Relaxed structures from a DFT study of a free-standing 0.86 nm diameter [111] nanowire of Mo (Im-3m); 10 atoms per repeat

They can include metastable forms, forms that only their symmetry keeps from distorting, and reference structures, such as a clean host or a free molecule. Many lattices were held, and may come from another functional.

A wire (10 Mo atoms), relaxed in PBEsol:
10
Lattice="2.7315 0 0 0 18.7 0 0 -9.35 16.1947" pbc="T F F"
Mo 0.961 4.106 4.945
Mo 1.702 6.493 4.949
Mo 1.821 2.816 7.024
Mo 2.727 5.317 6.985
Mo 0.961 7.689 7.014
Mo 2.681 1.66 9.181
Mo 0.915 4.033 9.21
Mo 1.821 6.533 9.17
Mo 1.94 2.858 11.245
Mo 2.681 5.244 11.25

A wire (10 Mo atoms, spin-polarized), relaxed in r2SCAN:
10
Lattice="2.7315 0 0 0 18.7 0 0 -9.35 16.1947" pbc="T F F"
Mo 0.957 4.098 4.905
Mo 1.703 6.507 4.923
Mo 1.821 2.811 7.021
Mo 2.715 5.324 6.974
Mo 0.957 7.728 7
Mo 2.685 1.622 9.194
Mo 0.927 4.026 9.221
Mo 1.821 6.539 9.174
Mo 1.939 2.843 11.271
Mo 2.685 5.252 11.29
